Relaxed structures from a DFT study of an adlayer of CH3 on Mo/Si-terminated tetragonal MoSi2(110)

They can include metastable forms and reference structures, such as a clean host or a free molecule. Learned potentials proposed many of the starting structures, and made any amorphous part.

A slab (C7H21Mo28Si56), relaxed in rev-vdW-DF2 with the first 42 atoms held:
112
Lattice="12.0174 0 0 -6.0044 10.4182 0 0 0 25" pbc="T T F"
Si 10.746 0.245 6
Mo 8.155 0.744 6
Si 5.564 1.243 6
Si 3.021 1.733 6
Mo 0.43 2.232 6
Si 9.857 2.732 6
Si 7.314 3.222 6
Mo 4.723 3.721 6
Si 2.132 4.22 6
Si -0.411 4.71 6
Mo -3.002 5.209 6
Si 6.424 5.708 6
Si 3.881 6.198 6
Mo 1.29 6.697 6
Si -1.301 7.197 6
Si -3.844 7.686 6
Mo 5.583 8.186 6
Si 2.992 8.685 6
Si 0.449 9.175 6
Mo -2.142 9.674 6
Si -4.733 10.173 6
Mo 0 0 8.274
Si 9.426 0.499 8.274
Si 6.884 0.989 8.274
Mo 4.293 1.488 8.274
Si 1.702 1.988 8.274
Si -0.841 2.477 8.274
Mo 8.585 2.977 8.274
Si 5.994 3.476 8.274
Si 3.451 3.966 8.274
Mo 0.86 4.465 8.274
Si -1.731 4.964 8.274
Si 7.744 5.454 8.274
Mo 5.153 5.953 8.274
Si 2.562 6.452 8.274
Si 0.019 6.942 8.274
Mo -2.572 7.441 8.274
Si 6.854 7.941 8.274
Si 4.312 8.431 8.274
Mo 1.721 8.93 8.274
Si -0.871 9.429 8.274
Si -3.413 9.919 8.274
Mo 8.149 0.741 10.507
Mo 4.722 3.723 10.502
Mo 9.019 5.2 10.54
Si 6.429 5.707 10.546
Mo 1.296 6.711 10.508
Mo 5.584 8.178 10.519
Mo -2.146 9.684 10.524
Si 10.741 0.24 10.574
Si 5.562 1.239 10.567
Si 3.007 1.738 10.599
Mo 0.427 2.225 10.552
Si 9.851 2.74 10.562
Si 7.311 3.213 10.569
Si 2.125 4.214 10.557
Si -0.415 4.72 10.585
Si 3.878 6.196 10.57
Si -1.308 7.198 10.569
Si -3.842 7.693 10.572
Si 2.997 8.685 10.569
Si 0.438 9.174 10.574
Si -4.735 10.183 10.598
Si -0.9 2.465 12.745
Mo 0.887 4.492 12.727
Si 7.707 5.425 12.726
Mo -2.554 7.47 12.748
Si 9.377 0.487 12.789
Si 6.892 0.947 12.797
Mo 4.308 1.478 12.789
Mo 8.544 2.936 12.807
Si 5.962 3.437 12.772
Si 3.482 3.934 12.758
Mo 5.155 5.924 12.801
Si 2.554 6.425 12.797
Si 0.06 6.907 12.762
Si 6.836 7.943 12.835
Si 4.329 8.386 12.786
Mo 1.729 8.918 12.8
Si -0.896 9.406 12.822
Si -3.398 9.898 12.831
Mo 5.973 10.38 12.814
Si 1.69 1.979 13.105
Si -1.732 4.95 13.125
H 0.945 4.037 14.718
H -2.499 6.998 14.749
C 1.335 2.949 14.762
C -2.081 5.92 14.783
C 4.399 1.33 15.065
C 8.352 2.9 15.076
C 5.041 5.918 15.067
C 1.741 8.838 15.065
C 5.899 10.339 15.088
H 2.281 3.04 15.317
H -1.133 6.037 15.332
H 5.254 0.733 15.418
H 0.577 2.449 15.378
H -2.823 5.4 15.403
H 4.004 5.958 15.438
H 0.884 0.09 15.523
H 11.231 0.702 15.477
H 3.491 0.878 15.492
H 7.94 1.954 15.457
H 4.508 2.339 15.491
H 9.348 3.03 15.529
H 7.707 3.709 15.454
H 5.495 4.996 15.463
H 5.58 6.772 15.503
H 1.908 7.821 15.451
H 0.776 9.188 15.467
H 5.534 9.376 15.473
H 2.527 9.487 15.481

A slab (C7H21Mo28Si56), relaxed in rev-vdW-DF2 with the first 42 atoms held:
112
Lattice="12.0174 0 0 -6.0044 10.4182 0 0 0 25" pbc="T T F"
Si 10.746 0.245 6
Mo 8.155 0.744 6
Si 5.564 1.243 6
Si 3.021 1.733 6
Mo 0.43 2.232 6
Si 9.857 2.732 6
Si 7.314 3.222 6
Mo 4.723 3.721 6
Si 2.132 4.22 6
Si -0.411 4.71 6
Mo -3.002 5.209 6
Si 6.424 5.708 6
Si 3.881 6.198 6
Mo 1.29 6.697 6
Si -1.301 7.197 6
Si -3.844 7.686 6
Mo 5.583 8.186 6
Si 2.992 8.685 6
Si 0.449 9.175 6
Mo -2.142 9.674 6
Si -4.733 10.173 6
Mo 0 0 8.274
Si 9.426 0.499 8.274
Si 6.884 0.989 8.274
Mo 4.293 1.488 8.274
Si 1.702 1.988 8.274
Si -0.841 2.477 8.274
Mo 8.585 2.977 8.274
Si 5.994 3.476 8.274
Si 3.451 3.966 8.274
Mo 0.86 4.465 8.274
Si -1.731 4.964 8.274
Si 7.744 5.454 8.274
Mo 5.153 5.953 8.274
Si 2.562 6.452 8.274
Si 0.019 6.942 8.274
Mo -2.572 7.441 8.274
Si 6.854 7.941 8.274
Si 4.312 8.431 8.274
Mo 1.721 8.93 8.274
Si -0.871 9.429 8.274
Si -3.413 9.919 8.274
Mo 8.155 0.744 10.525
Mo 0.43 2.232 10.525
Mo 4.723 3.721 10.525
Mo -3.002 5.209 10.525
Mo 1.29 6.697 10.525
Mo 5.583 8.186 10.525
Mo -2.142 9.674 10.525
Si 10.745 0.245 10.575
Si 5.566 1.243 10.575
Si 3.02 1.733 10.575
Si 9.858 2.731 10.575
Si 7.312 3.222 10.575
Si 2.133 4.22 10.576
Si -0.413 4.71 10.575
Si 6.426 5.708 10.575
Si 3.88 6.198 10.575
Si -1.299 7.196 10.575
Si -3.845 7.686 10.575
Si 2.993 8.685 10.575
Si 0.448 9.175 10.575
Si -4.731 10.173 10.575
Si 9.401 0.499 12.812
Si 6.909 0.983 12.812
Mo 4.292 1.484 12.811
Si 1.676 1.987 12.812
Si -0.816 2.471 12.812
Mo 8.584 2.972 12.811
Si 5.969 3.475 12.811
Si 3.477 3.96 12.813
Mo 0.86 4.461 12.811
Si -1.757 4.964 12.812
Si 7.769 5.448 12.812
Mo 5.153 5.949 12.811
Si 2.536 6.452 12.811
Si 0.044 6.936 12.812
Mo -2.572 7.437 12.811
Si 6.829 7.941 12.811
Si 4.337 8.424 12.813
Mo 1.72 8.925 12.811
Si -0.896 9.429 12.812
Si -3.388 9.913 12.812
Mo 6.013 10.414 12.811
C 4.293 1.468 15.083
C 8.587 2.957 15.083
C 0.86 4.447 15.083
C 5.153 5.935 15.083
C -2.57 7.423 15.083
C 1.723 8.911 15.083
C 6.015 10.399 15.083
H 5.071 0.794 15.475
H 0.193 0.983 15.492
H 3.326 1.121 15.478
H 9.372 2.291 15.474
H 4.482 2.471 15.492
H 7.623 2.6 15.478
H 1.633 3.768 15.475
H 8.765 3.961 15.492
H -0.11 4.106 15.477
H 5.904 5.233 15.476
H 1.055 5.448 15.492
H 4.172 5.625 15.477
H -1.797 6.744 15.475
H 5.378 6.93 15.492
H -3.54 7.082 15.478
H 2.505 8.243 15.474
H -2.376 8.424 15.492
H 0.758 8.558 15.478
H -5.226 9.723 15.475
H 1.904 9.915 15.492
H 5.047 10.054 15.478

A slab (C7H21Mo28Si56), relaxed in rev-vdW-DF2 with the first 42 atoms held:
112
Lattice="12.0174 0 0 -6.0044 10.4182 0 0 0 25" pbc="T T F"
Si 10.746 0.245 6
Mo 8.155 0.744 6
Si 5.564 1.243 6
Si 3.021 1.733 6
Mo 0.43 2.232 6
Si 9.857 2.732 6
Si 7.314 3.222 6
Mo 4.723 3.721 6
Si 2.132 4.22 6
Si -0.411 4.71 6
Mo -3.002 5.209 6
Si 6.424 5.708 6
Si 3.881 6.198 6
Mo 1.29 6.697 6
Si -1.301 7.197 6
Si -3.844 7.686 6
Mo 5.583 8.186 6
Si 2.992 8.685 6
Si 0.449 9.175 6
Mo -2.142 9.674 6
Si -4.733 10.173 6
Mo 0 0 8.274
Si 9.426 0.499 8.274
Si 6.884 0.989 8.274
Mo 4.293 1.488 8.274
Si 1.702 1.988 8.274
Si -0.841 2.477 8.274
Mo 8.585 2.977 8.274
Si 5.994 3.476 8.274
Si 3.451 3.966 8.274
Mo 0.86 4.465 8.274
Si -1.731 4.964 8.274
Si 7.744 5.454 8.274
Mo 5.153 5.953 8.274
Si 2.562 6.452 8.274
Si 0.019 6.942 8.274
Mo -2.572 7.441 8.274
Si 6.854 7.941 8.274
Si 4.312 8.431 8.274
Mo 1.721 8.93 8.274
Si -0.871 9.429 8.274
Si -3.413 9.919 8.274
Mo 8.148 0.756 10.533
Mo 0.435 2.237 10.506
Mo 4.723 3.706 10.523
Mo -2.995 5.21 10.504
Mo 1.296 6.691 10.516
Mo 5.584 8.194 10.546
Mo -2.152 9.671 10.512
Si 10.748 0.252 10.55
Si 5.57 1.233 10.6
Si 3.016 1.731 10.569
Si 9.862 2.742 10.567
Si 7.306 3.216 10.595
Si 2.143 4.221 10.573
Si -0.406 4.715 10.565
Si 6.419 5.706 10.566
Si 3.883 6.194 10.573
Si -1.29 7.199 10.569
Si -3.862 7.682 10.595
Si 2.987 8.686 10.553
Si 0.452 9.18 10.562
Si -4.739 10.166 10.588
Si 9.46 0.567 12.722
Mo 5.159 5.913 12.743
Mo 1.708 8.923 12.736
Mo -0.003 0.055 12.812
Mo 4.256 1.483 12.794
Si 1.686 2.013 12.798
Si -0.795 2.515 12.781
Mo 8.629 3.025 12.803
Si 5.981 3.477 12.841
Si 3.494 3.993 12.809
Mo 0.868 4.477 12.806
Si -1.716 4.996 12.771
Si 7.794 5.469 12.756
Si 2.553 6.492 12.844
Si 0.051 6.982 12.81
Mo -2.549 7.452 12.784
Si 4.278 8.498 12.764
Si -0.906 9.466 12.753
Si -3.423 9.91 12.795
Si 6.895 1.012 13.101
Si 6.836 7.931 13.095
H 5.386 6.314 14.743
H 1.626 9.386 14.736
C 7.242 0.054 14.766
C 6.158 7.173 14.765
C 0.081 0.122 15.085
C 4.159 1.624 15.068
C 8.741 3.074 15.075
C 0.858 4.502 15.071
C -2.417 7.498 15.058
H 7.003 6.739 15.32
H 0.292 10.384 15.322
H 7.999 0.565 15.376
H 3.293 2.207 15.418
H 9.118 4.038 15.447
H -1.393 7.702 15.409
H 5.651 7.932 15.376
H 4.063 0.613 15.492
H 0.176 1.149 15.465
H 5.059 2.09 15.498
H 9.41 2.293 15.469
H 7.744 2.92 15.52
H 0.09 3.829 15.483
H 1.833 4.173 15.467
H 0.663 5.51 15.468
H -2.72 6.53 15.486
H -3.069 8.274 15.491
H -5.078 9.964 15.492
H 5.168 10.117 15.507

A slab (C9H27Mo28Si56), relaxed in rev-vdW-DF2 with the first 42 atoms held:
120
Lattice="12.0174 0 0 -6.0044 10.4182 0 0 0 25" pbc="T T F"
Si 10.746 0.245 6
Mo 8.155 0.744 6
Si 5.564 1.243 6
Si 3.021 1.733 6
Mo 0.43 2.232 6
Si 9.857 2.732 6
Si 7.314 3.222 6
Mo 4.723 3.721 6
Si 2.132 4.22 6
Si -0.411 4.71 6
Mo -3.002 5.209 6
Si 6.424 5.708 6
Si 3.881 6.198 6
Mo 1.29 6.697 6
Si -1.301 7.197 6
Si -3.844 7.686 6
Mo 5.583 8.186 6
Si 2.992 8.685 6
Si 0.449 9.175 6
Mo -2.142 9.674 6
Si -4.733 10.173 6
Mo 0 0 8.274
Si 9.426 0.499 8.274
Si 6.884 0.989 8.274
Mo 4.293 1.488 8.274
Si 1.702 1.988 8.274
Si -0.841 2.477 8.274
Mo 8.585 2.977 8.274
Si 5.994 3.476 8.274
Si 3.451 3.966 8.274
Mo 0.86 4.465 8.274
Si -1.731 4.964 8.274
Si 7.744 5.454 8.274
Mo 5.153 5.953 8.274
Si 2.562 6.452 8.274
Si 0.019 6.942 8.274
Mo -2.572 7.441 8.274
Si 6.854 7.941 8.274
Si 4.312 8.431 8.274
Mo 1.721 8.93 8.274
Si -0.871 9.429 8.274
Si -3.413 9.919 8.274
Si 10.735 0.245 10.538
Mo 8.149 0.751 10.506
Mo 0.431 2.241 10.488
Si 2.128 4.249 10.544
Mo -2.999 5.208 10.503
Mo 1.277 6.698 10.469
Si 0.448 9.182 10.546
Mo -2.162 9.671 10.506
Si 5.567 1.238 10.614
Si 3.012 1.74 10.562
Si 9.864 2.735 10.552
Si 7.309 3.213 10.602
Mo 4.734 3.714 10.579
Si -0.406 4.715 10.568
Si 6.416 5.705 10.6
Si 3.878 6.205 10.642
Si -1.276 7.196 10.56
Si -3.848 7.674 10.576
Mo 5.593 8.192 10.571
Si 2.969 8.668 10.553
Si -4.741 10.176 10.576
Si 9.441 0.543 12.696
Si 3.353 4.106 12.692
Si 4.2 8.403 12.721
Mo 1.691 8.942 12.718
Si -0.893 9.487 12.724
Mo -0.035 0.064 12.794
Mo 4.205 1.457 12.793
Si 1.664 1.963 12.765
Si -0.799 2.52 12.757
Mo 8.642 2.986 12.777
Mo 0.841 4.447 12.804
Si -1.732 4.98 12.771
Si 7.82 5.446 12.761
Mo 5.191 5.957 12.848
Si 0.155 6.931 12.777
Mo -2.507 7.436 12.772
Si -3.42 9.886 12.774
Si 6.054 3.352 13.011
Si 6.941 8 12.978
Si 6.895 0.967 13.184
Si 2.56 6.525 13.588
C 5.631 4.215 14.691
H 4.892 5.081 14.702
H 5.302 6.858 14.745
C 6.293 7.403 14.699
C 7.215 -0.001 14.843
H 1.597 9.336 14.75
C 0.463 4.292 15.044
C -2.348 7.501 15.043
C 0.05 0.235 15.06
C 3.964 1.408 15.061
C 8.806 2.972 15.058
H 6.54 4.518 15.225
H 7.051 6.801 15.216
H 5.044 3.506 15.293
H -0.312 3.574 15.346
H 6.032 8.291 15.29
H 3.552 0.455 15.425
H 0.033 1.268 15.432
H 3.275 2.198 15.407
H 9.564 2.255 15.41
H 9.096 3.962 15.443
H -1.313 7.689 15.371
H 0.271 10.295 15.402
H 7.979 0.481 15.467
H 7.853 2.701 15.536
H 1.411 3.958 15.5
H 0.199 5.259 15.495
H -2.659 6.542 15.484
C 2.668 6.635 15.501
H -2.977 8.29 15.483
H 5.181 10.143 15.485
H -5.052 10.18 15.48
H 4.927 1.553 15.576
H 3.366 7.437 15.791
H 1.682 6.877 15.925
H 3.005 5.693 15.961

A slab (C9H27Mo28Si56), relaxed in rev-vdW-DF2 with the first 42 atoms held:
120
Lattice="12.0174 0 0 -6.0044 10.4182 0 0 0 25" pbc="T T F"
Si 10.746 0.245 6
Mo 8.155 0.744 6
Si 5.564 1.243 6
Si 3.021 1.733 6
Mo 0.43 2.232 6
Si 9.857 2.732 6
Si 7.314 3.222 6
Mo 4.723 3.721 6
Si 2.132 4.22 6
Si -0.411 4.71 6
Mo -3.002 5.209 6
Si 6.424 5.708 6
Si 3.881 6.198 6
Mo 1.29 6.697 6
Si -1.301 7.197 6
Si -3.844 7.686 6
Mo 5.583 8.186 6
Si 2.992 8.685 6
Si 0.449 9.175 6
Mo -2.142 9.674 6
Si -4.733 10.173 6
Mo 0 0 8.274
Si 9.426 0.499 8.274
Si 6.884 0.989 8.274
Mo 4.293 1.488 8.274
Si 1.702 1.988 8.274
Si -0.841 2.477 8.274
Mo 8.585 2.977 8.274
Si 5.994 3.476 8.274
Si 3.451 3.966 8.274
Mo 0.86 4.465 8.274
Si -1.731 4.964 8.274
Si 7.744 5.454 8.274
Mo 5.153 5.953 8.274
Si 2.562 6.452 8.274
Si 0.019 6.942 8.274
Mo -2.572 7.441 8.274
Si 6.854 7.941 8.274
Si 4.312 8.431 8.274
Mo 1.721 8.93 8.274
Si -0.871 9.429 8.274
Si -3.413 9.919 8.274
Mo 8.153 0.73 10.502
Mo 0.465 2.225 10.456
Si 7.298 3.219 10.549
Mo 4.736 3.722 10.465
Si -0.414 4.677 10.542
Mo 9.001 5.216 10.521
Mo 5.587 8.191 10.515
Mo -2.134 9.661 10.506
Si -4.711 10.186 10.543
Si 10.77 0.269 10.567
Si 5.557 1.245 10.57
Si 3.019 1.757 10.599
Si 9.877 2.728 10.614
Si 2.158 4.2 10.582
Si 6.42 5.696 10.609
Si 3.906 6.208 10.552
Mo 1.287 6.72 10.564
Si -1.294 7.178 10.589
Si -3.849 7.673 10.56
Si 3.019 8.693 10.619
Si 0.455 9.173 10.586
Mo 0.043 0.057 12.717
Si 9.472 0.612 12.723
Mo 8.486 2.939 12.723
Si 5.848 3.536 12.735
Mo 0.807 4.449 12.695
Si -1.722 4.912 12.688
Si 2.66 6.179 12.664
Si 6.856 7.9 12.713
Si 6.857 0.948 12.77
Mo 4.291 1.436 12.811
Si 1.6 2.09 12.793
Mo 5.14 5.978 12.831
Mo -2.59 7.445 12.786
Mo 1.758 8.989 12.817
Si -0.904 9.411 12.788
Si -3.408 9.888 12.777
Si 0.015 6.956 12.986
Si 7.757 5.415 13.091
Si 4.353 8.606 13.119
Si -0.832 2.476 13.546
Si 3.404 3.859 13.587
H 8.386 3.281 14.712
C 8.076 4.389 14.738
H 0.619 4.918 14.669
C 0.427 6.052 14.666
H 5.888 10.19 14.727
C 5.101 9.348 14.775
C 4.482 1.086 15.055
C 5.36 6.134 15.084
C -2.623 7.634 15.064
C 1.73 9.011 15.068
H 1.265 6.484 15.223
H 7.132 4.366 15.297
H -0.497 6.13 15.261
H 4.282 9.814 15.343
H 4.888 0.111 15.359
H 8.864 4.842 15.353
H 6.271 6.648 15.427
H -3.526 8.166 15.407
H 5.597 8.589 15.389
H 3.49 1.187 15.522
H 5.135 1.859 15.491
C -0.997 2.516 15.458
C 3.098 3.939 15.472
H 4.494 6.701 15.466
H -1.765 8.206 15.45
H 2.422 8.255 15.477
H 0.73 8.803 15.481
H 2.048 9.986 15.468
H 5.333 5.154 15.572
H -2.618 6.657 15.567
H 2.268 3.26 15.724
H 10.254 1.813 15.822
H -1.259 3.52 15.826
H 2.836 4.954 15.799
H -0.03 2.235 15.906
H 3.979 3.616 16.044

A slab (C9H27Mo28Si56), relaxed in rev-vdW-DF2 with the first 42 atoms held:
120
Lattice="12.0174 0 0 -6.0044 10.4182 0 0 0 25" pbc="T T F"
Si 10.746 0.245 6
Mo 8.155 0.744 6
Si 5.564 1.243 6
Si 3.021 1.733 6
Mo 0.43 2.232 6
Si 9.857 2.732 6
Si 7.314 3.222 6
Mo 4.723 3.721 6
Si 2.132 4.22 6
Si -0.411 4.71 6
Mo -3.002 5.209 6
Si 6.424 5.708 6
Si 3.881 6.198 6
Mo 1.29 6.697 6
Si -1.301 7.197 6
Si -3.844 7.686 6
Mo 5.583 8.186 6
Si 2.992 8.685 6
Si 0.449 9.175 6
Mo -2.142 9.674 6
Si -4.733 10.173 6
Mo 0 0 8.274
Si 9.426 0.499 8.274
Si 6.884 0.989 8.274
Mo 4.293 1.488 8.274
Si 1.702 1.988 8.274
Si -0.841 2.477 8.274
Mo 8.585 2.977 8.274
Si 5.994 3.476 8.274
Si 3.451 3.966 8.274
Mo 0.86 4.465 8.274
Si -1.731 4.964 8.274
Si 7.744 5.454 8.274
Mo 5.153 5.953 8.274
Si 2.562 6.452 8.274
Si 0.019 6.942 8.274
Mo -2.572 7.441 8.274
Si 6.854 7.941 8.274
Si 4.312 8.431 8.274
Mo 1.721 8.93 8.274
Si -0.871 9.429 8.274
Si -3.413 9.919 8.274
Mo 8.141 0.739 10.517
Mo 0.417 2.234 10.51
Mo 4.717 3.726 10.49
Si 2.137 4.221 10.549
Si 6.418 5.734 10.548
Mo 1.293 6.698 10.504
Mo 5.57 8.191 10.473
Si 10.742 0.246 10.576
Si 5.555 1.244 10.583
Si 3.005 1.733 10.561
Si 9.845 2.729 10.58
Si 7.299 3.224 10.56
Si -0.419 4.723 10.575
Mo -2.997 5.203 10.573
Si 3.887 6.2 10.566
Si -1.311 7.197 10.599
Si -3.853 7.689 10.644
Si 3.017 8.684 10.56
Si 0.452 9.162 10.58
Mo -2.133 9.681 10.581
Si -4.758 10.16 10.552
Si 7.647 5.564 12.704
Si -3.565 9.835 12.698
Mo -0.025 0.066 12.821
Si 9.398 0.538 12.791
Si 6.89 0.955 12.795
Mo 4.252 1.545 12.801
Si 1.688 2.032 12.768
Si -0.828 2.486 12.796
Mo 8.513 2.934 12.786
Si 5.951 3.427 12.76
Si 3.467 3.988 12.763
Mo 0.897 4.46 12.761
Mo 5.125 5.914 12.802
Si 2.558 6.447 12.775
Si 0.093 6.931 12.761
Mo -2.537 7.439 12.846
Si 4.476 8.398 12.772
Mo 1.797 8.91 12.779
Si -1.683 4.858 12.999
Si -0.759 9.469 12.98
Si 6.851 7.933 13.649
C -2.069 5.683 14.7
H -2.792 6.556 14.721
H -2.438 8.348 14.724
C -1.45 8.903 14.692
C 1.013 4.337 15.047
C 4.708 5.698 15.035
C 1.937 8.933 15.049
C 11.74 0.411 15.061
C 4.304 1.726 15.061
C 8.383 2.815 15.06
H -1.147 5.977 15.219
H -0.699 8.308 15.229
H -2.647 4.971 15.305
H 3.893 5.014 15.315
H -1.731 9.79 15.274
H -0.718 1.373 15.359
H 7.936 1.884 15.437
H 4.291 2.757 15.44
H 7.762 3.643 15.443
H 1.824 3.68 15.399
H 2.971 9.113 15.386
H 0.725 0.36 15.517
H 3.406 1.228 15.468
H 5.193 1.241 15.497
H 9.383 2.894 15.518
H 0.078 3.95 15.477
H 1.192 5.337 15.472
H 5.631 5.312 15.499
H 4.482 6.67 15.496
H 1.619 7.969 15.476
H 1.312 9.72 15.498
H 5.122 10.038 15.516
C 7.018 7.902 15.553
H 7.362 6.914 15.897
H -4.288 8.667 15.899
H 6.055 8.104 16.041

A slab (C9H27Mo28Si56), relaxed in rev-vdW-DF2 with the first 42 atoms held:
120
Lattice="12.0174 0 0 -6.0044 10.4182 0 0 0 25" pbc="T T F"
Si 10.746 0.245 6
Mo 8.155 0.744 6
Si 5.564 1.243 6
Si 3.021 1.733 6
Mo 0.43 2.232 6
Si 9.857 2.732 6
Si 7.314 3.222 6
Mo 4.723 3.721 6
Si 2.132 4.22 6
Si -0.411 4.71 6
Mo -3.002 5.209 6
Si 6.424 5.708 6
Si 3.881 6.198 6
Mo 1.29 6.697 6
Si -1.301 7.197 6
Si -3.844 7.686 6
Mo 5.583 8.186 6
Si 2.992 8.685 6
Si 0.449 9.175 6
Mo -2.142 9.674 6
Si -4.733 10.173 6
Mo 0 0 8.274
Si 9.426 0.499 8.274
Si 6.884 0.989 8.274
Mo 4.293 1.488 8.274
Si 1.702 1.988 8.274
Si -0.841 2.477 8.274
Mo 8.585 2.977 8.274
Si 5.994 3.476 8.274
Si 3.451 3.966 8.274
Mo 0.86 4.465 8.274
Si -1.731 4.964 8.274
Si 7.744 5.454 8.274
Mo 5.153 5.953 8.274
Si 2.562 6.452 8.274
Si 0.019 6.942 8.274
Mo -2.572 7.441 8.274
Si 6.854 7.941 8.274
Si 4.312 8.431 8.274
Mo 1.721 8.93 8.274
Si -0.871 9.429 8.274
Si -3.413 9.919 8.274
Mo 8.193 0.74 10.451
Mo 0.429 2.24 10.505
Mo 4.712 3.708 10.528
Mo -3.004 5.217 10.532
Mo 1.278 6.693 10.52
Mo 5.608 8.175 10.471
Mo -2.153 9.68 10.499
Si -4.761 10.179 10.547
Si 10.728 0.215 10.601
Si 5.602 1.226 10.633
Si 3.019 1.74 10.586
Si 9.866 2.72 10.553
Si 7.335 3.195 10.56
Si 2.145 4.226 10.59
Si -0.409 4.726 10.566
Si 6.439 5.688 10.57
Si 3.899 6.217 10.555
Si -1.297 7.223 10.602
Si -3.865 7.678 10.595
Si 3.025 8.684 10.593
Si 0.469 9.197 10.553
Mo 8.597 2.953 12.733
Si 6.028 3.303 12.676
Si -1.701 5.024 12.716
Mo 5.156 5.922 12.705
Si 2.6 6.48 12.689
Mo 1.692 8.954 12.709
Si -0.822 9.507 12.716
Si -3.511 9.905 12.702
Mo -0.014 0.038 12.826
Si 9.282 0.473 12.794
Mo 4.2 1.435 12.821
Si 1.673 2.016 12.78
Si -0.847 2.478 12.783
Mo 0.832 4.46 12.792
Mo -2.603 7.528 12.818
Si 6.663 7.931 12.813
Si 3.437 4.013 13.049
Si 7.725 5.441 13.085
Si -0.013 7.011 13.077
Si 4.289 8.361 13.536
Si 6.939 0.981 13.601
H 8.509 3.415 14.732
C 4.206 4.689 14.717
H 4.981 5.545 14.691
H 1.425 8.587 14.707
C 8.09 4.49 14.755
C 0.66 7.729 14.753
C 3.775 1.492 15.04
C 0.142 0.253 15.07
C 0.596 4.411 15.06
C -2.733 7.583 15.069
H 2.854 2.017 15.342
H 4.713 3.905 15.29
H 7.149 4.371 15.317
H 3.389 5.118 15.315
H -0.179 8.173 15.309
H 3.675 0.449 15.389
H 0.755 1.103 15.399
H 0.525 3.384 15.447
H -0.31 4.942 15.397
H 8.827 5.027 15.366
H 1.165 6.973 15.367
H -3.754 7.389 15.437
C 4.086 8.264 15.438
H -2.443 8.58 15.44
H 11.155 0.392 15.5
C 6.948 0.976 15.513
H -5.432 9.762 15.519
H 4.602 1.936 15.606
H 1.451 4.884 15.566
H -2.063 6.852 15.551
H 3.437 7.419 15.71
H 7.963 0.696 15.839
H 6.232 0.255 15.935
H 6.717 1.966 15.938
H 5.064 8.112 15.918
H 3.64 9.181 15.854

A slab (C11H33Mo28Si56), relaxed in rev-vdW-DF2 with the first 42 atoms held:
128
Lattice="12.0174 0 0 -6.0044 10.4182 0 0 0 25" pbc="T T F"
Si 10.746 0.245 6
Mo 8.155 0.744 6
Si 5.564 1.243 6
Si 3.021 1.733 6
Mo 0.43 2.232 6
Si 9.857 2.732 6
Si 7.314 3.222 6
Mo 4.723 3.721 6
Si 2.132 4.22 6
Si -0.411 4.71 6
Mo -3.002 5.209 6
Si 6.424 5.708 6
Si 3.881 6.198 6
Mo 1.29 6.697 6
Si -1.301 7.197 6
Si -3.844 7.686 6
Mo 5.583 8.186 6
Si 2.992 8.685 6
Si 0.449 9.175 6
Mo -2.142 9.674 6
Si -4.733 10.173 6
Mo 0 0 8.274
Si 9.426 0.499 8.274
Si 6.884 0.989 8.274
Mo 4.293 1.488 8.274
Si 1.702 1.988 8.274
Si -0.841 2.477 8.274
Mo 8.585 2.977 8.274
Si 5.994 3.476 8.274
Si 3.451 3.966 8.274
Mo 0.86 4.465 8.274
Si -1.731 4.964 8.274
Si 7.744 5.454 8.274
Mo 5.153 5.953 8.274
Si 2.562 6.452 8.274
Si 0.019 6.942 8.274
Mo -2.572 7.441 8.274
Si 6.854 7.941 8.274
Si 4.312 8.431 8.274
Mo 1.721 8.93 8.274
Si -0.871 9.429 8.274
Si -3.413 9.919 8.274
Mo 8.197 0.737 10.467
Mo 0.452 2.237 10.45
Mo 4.71 3.738 10.505
Mo 1.288 6.704 10.535
Mo 5.603 8.167 10.474
Mo -2.145 9.662 10.495
Si -4.742 10.183 10.519
Si 10.759 0.237 10.566
Si 3.014 1.725 10.561
Si 9.896 2.696 10.579
Si 7.315 3.176 10.551
Si 2.133 4.228 10.573
Si -0.39 4.713 10.55
Mo -3.002 5.211 10.551
Si 6.432 5.681 10.594
Si 3.893 6.218 10.573
Si -1.276 7.204 10.604
Si -3.859 7.658 10.583
Si 3.023 8.7 10.602
Si 0.461 9.221 10.565
Si 5.575 1.244 10.699
Si 9.509 0.479 12.732
Si 1.578 2.066 12.699
Mo 8.556 2.889 12.703
Si 6.007 3.399 12.692
Si -1.645 4.684 12.659
Si 2.642 6.563 12.703
Mo 1.678 9.04 12.735
Si -3.517 9.717 12.655
Mo 4.146 1.512 12.834
Mo 0.873 4.499 12.812
Mo 5.143 5.902 12.803
Mo -2.566 7.429 12.783
Si 6.668 7.926 12.786
Si -0.911 9.546 12.806
Mo -5.935 10.413 12.762
Si 3.438 3.933 12.879
Si 7.759 5.406 13.019
Si 0.04 7.082 13.035
Si 4.285 8.444 13.534
Si -0.822 2.442 13.566
Si 7.41 0.914 13.816
H 8.425 3.322 14.643
C 4.421 0.15 14.728
C 3.752 2.89 14.734
C 8.192 4.452 14.662
C 0.754 7.772 14.717
H 1.388 8.734 14.715
H 3.413 3.913 14.995
C -2.696 7.371 15.032
H -1.146 9.584 14.974
C -5.38 10.301 15.005
H 3.382 0.067 15.087
C 1.097 4.655 15.058
C 5.195 5.722 15.07
H 2.985 2.243 15.185
H 9.034 4.889 15.206
H 1.318 0.689 15.296
H 4.709 2.799 15.261
H 7.297 4.475 15.298
H 1.355 7.051 15.276
H -0.108 8.063 15.336
H -4.919 9.348 15.309
H 4.964 0.862 15.35
H 5.46 4.727 15.44
H 1.959 5.257 15.388
H -1.958 6.639 15.408
H -3.682 7.053 15.409
C 4.031 8.572 15.427
C -1.1 2.483 15.456
H 1.185 3.68 15.548
H 0.194 5.141 15.464
H 4.209 5.963 15.496
H 5.909 6.436 15.507
H -2.473 8.326 15.526
H 11.737 0.016 15.605
C 7.254 1.057 15.725
H 10.17 1.724 15.728
H 3.692 9.589 15.674
H -1.456 3.465 15.795
H 3.273 7.863 15.786
H -0.18 2.254 16.006
H 4.96 8.371 15.976
H 8.288 1.15 16.095
H 6.717 1.961 16.054
H 6.806 0.18 16.212
